Relaxed crystal structures

NaLaPdO3 (C2/m), relaxed in HSE06:
{"group": "C2/m", "cell": {"a": 13.202, "b": 3.959, "c": 6.871, "beta": 107.21}, "sites": [["Na", "4i", 0.1456, 0, 0.0729], ["La", "4i", 0.1517, 0, 0.5947], ["Pd", "4i", 0.4971, 0, 0.7517], ["O", "4i", 0.0047, 0, 0.2764], ["O", "4i", 0.3355, 0, 0.6501], ["O", "4i", 0.3426, 0, 0.1867]]}

LaSbO4 (Cmc21), relaxed in HSE06:
{"group": "Cmc2_1", "cell": {"a": 3.949, "b": 14.721, "c": 5.601}, "sites": [["La", "4a", 0, 0.1694, 0.179], ["Sb", "4a", 0, 0.4155, 0.2249], ["O", "4a", 0, 0.3044, 0.4226], ["O", "4a", 0, 0.3367, 0.9492], ["O", "4a", 0, 0.4681, 0.5613], ["O", "4a", 0, 0.9143, 0.2539]]}

LaGaTeO6 (P312), relaxed in HSE06:
{"group": "P312", "cell": {"a": 5.148, "c": 5.223}, "sites": [["La", "1a", 0, 0, 0], ["Ga", "1d", "1/3", "2/3", 0.5], ["Te", "1f", "2/3", "1/3", 0.5], ["O", "6l", 0.3774, 0.0099, 0.2929]]}

PbLaSbO6 (P312), relaxed in HSE06:
{"group": "P312", "cell": {"a": 5.448, "c": 5.174}, "sites": [["La", "1a", 0, 0, 0], ["Pb", "1d", "1/3", "2/3", 0.5], ["Sb", "1f", "2/3", "1/3", 0.5], ["O", "6l", 0.3742, 0.0231, 0.2832]]}

LaSnSbO6 (P312), relaxed in HSE06:
{"group": "P312", "cell": {"a": 5.331, "c": 5.199}, "sites": [["La", "1a", 0, 0, 0], ["Sn", "1d", "1/3", "2/3", 0.5], ["Sb", "1f", "2/3", "1/3", 0.5], ["O", "6l", 0.3727, 0.0107, 0.2871]]}

LaSnSbO6 (R3), relaxed in HSE06:
{"group": "R3", "cell": {"a": 5.594, "c": 13.519}, "sites": [["La", "3a", 0, 0, 0.232], ["Sn", "3a", 0, 0, -0.0182], ["Sb", "3a", 0, 0, 0.4817], ["O", "9b", 0.422, -0.0079, 0.231], ["O", "9b", 0.5621, 0.0068, 0.7332]]}

LaAsO4 (I41/a), relaxed in HSE06:
{"group": "I4_1/a", "origin": 2, "cell": {"a": 5.183, "c": 11.859}, "sites": [["As", "4a", 0, 0.25, 0.125], ["La", "4b", 0, 0.25, 0.625], ["O", "16f", 0.1294, 0.0063, 0.2011]]}
